Relaxed crystal structures

SnF2 (P41212), relaxed in optB86b-vdW:
{"group": "P4_12_12", "cell": {"a": 5.075, "c": 8.295}, "sites": [["Sn", "4a", -0.0166, -0.0166, 0], ["F", "8b", 0.1367, 0.2544, 0.1724]]}

TlSn2F5 (P21/m), relaxed in optB86b-vdW:
{"group": "P2_1/m", "cell": {"a": 7.244, "b": 4.268, "c": 10.013, "beta": 89.24}, "sites": [["Tl", "2e", 0.2416, 0.25, -0.013], ["Sn", "2e", 0.5441, 0.25, 0.3363], ["Sn", "2e", 0.0947, 0.75, 0.3504], ["F", "2e", 0.5728, 0.25, 0.1326], ["F", "2e", 0.0997, 0.75, 0.1443], ["F", "2e", 0.2171, 0.25, 0.3107], ["F", "2e", 0.7963, 0.75, 0.3084], ["F", "2e", 0.4254, 0.75, 0.3006]]}

TlSnF3 (R3c), relaxed in optB86b-vdW:
{"group": "R3c", "cell": {"a": 6.875, "c": 14.612}, "sites": [["Tl", "6a", 0, 0, 0.235], ["Sn", "6a", 0, 0, -0.0167], ["F", "18b", 0.2232, 0.2509, 0.0768]]}

InSnF3 (P212121), relaxed in optB86b-vdW:
{"group": "P2_12_12_1", "cell": {"a": 7.325, "b": 7.164, "c": 7.298}, "sites": [["In", "4a", 0.3162, -0.0113, 0.39], ["Sn", "4a", 0.1824, 0.5485, 0.1712], ["F", "4a", 0.4191, 0.408, 0.2775], ["F", "4a", 1.1182, 0.2919, 0.053], ["F", "4a", 0.4179, 0.5721, 0.9409]]}

InSnF3 (R3c), relaxed in optB86b-vdW:
{"group": "R3c", "cell": {"a": 6.858, "c": 14.422}, "sites": [["In", "6a", 0, 0, 0.235], ["Sn", "6a", 0, 0, -0.0096], ["F", "18b", 0.2195, 0.2465, 0.091]]}

InSnF3 (P212121), relaxed in r2SCAN:
{"group": "P2_12_12_1", "cell": {"a": 7.338, "b": 7.533, "c": 7.282}, "sites": [["In", "4a", 0.3223, -0.0287, 0.4202], ["Sn", "4a", 0.1844, 0.5546, 0.1296], ["F", "4a", 0.4151, 0.4333, 0.2533], ["F", "4a", 0.119, 0.3021, 0.0423], ["F", "4a", 0.4158, 0.5388, 0.9105]]}

InSnF3 (R-3), relaxed in optB86b-vdW:
{"group": "R-3", "cell": {"a": 6.213, "c": 19.534}, "sites": [["In", "6c", 0, 0, 0.3789], ["Sn", "6c", 0, 0, 0.1806], ["F", "18f", 0.2306, -0.0695, 0.1119]]}

TlSnF3 (R-3), relaxed in optB86b-vdW:
{"group": "R-3", "cell": {"a": 6.301, "c": 20.342}, "sites": [["Tl", "6c", 0, 0, 0.3274], ["Sn", "6c", 0, 0, 0.1312], ["F", "18f", 0.2482, -0.0406, 0.0747]]}

InSnF3 (P-1), relaxed in optB86b-vdW:
{"group": "P-1", "cell": {"a": 5.018, "b": 6.449, "c": 7.162, "alpha": 115.48, "beta": 104.28, "gamma": 94.07}, "sites": [["In", "2i", 0.0567, 0.3277, 0.2227], ["Sn", "2i", 0.3157, 0.1775, 0.6927], ["F", "2i", 0.2183, 0.0848, 0.9293], ["F", "2i", 0.2864, 0.6495, 0.0874], ["F", "2i", 0.4559, 0.8601, 0.5897]]}

InSnF3 (R-3), relaxed in optB86b-vdW:
{"group": "R-3", "cell": {"a": 6.83, "c": 14.692}, "sites": [["In", "6c", 0, 0, 0.3807], ["Sn", "6c", 0, 0, 0.1365], ["F", "18f", 0.2318, -0.0071, 0.2337]]}

InSnF3 (Pnma), relaxed in optB86b-vdW:
{"group": "Pnma", "cell": {"a": 5.681, "b": 8.365, "c": 7.265}, "sites": [["In", "4c", 0.0742, 0.25, 0.9909], ["Sn", "4b", 0, 0, 0.5], ["F", "4c", 0.7034, 0.25, 0.1006], ["F", "8d", 0.3876, 0.0613, 0.6844]]}

InSnF3 (P4/nmm), relaxed in optB86b-vdW:
{"group": "P4/nmm", "origin": 2, "cell": {"a": 4.442, "c": 9.833}, "sites": [["In", "2c", 0.25, 0.25, 0.8643], ["Sn", "2c", 0.25, 0.25, 0.3688], ["F", "2c", 0.25, 0.25, 0.1549], ["F", "4f", 0.75, 0.25, 0.3094]]}

InSnF3 (P-3), relaxed in optB86b-vdW:
{"group": "P-3", "cell": {"a": 6.745, "c": 10.658}, "sites": [["In", "2d", "1/3", "2/3", 0.0713], ["In", "2d", "1/3", "2/3", 0.3817], ["Sn", "2d", "1/3", "2/3", 0.7413], ["Sn", "2c", 0, 0, 0.1848], ["F", "6g", 0.2415, -0.0315, 0.3038], ["F", "6g", 0.434, 0.3316, 0.1204]]}
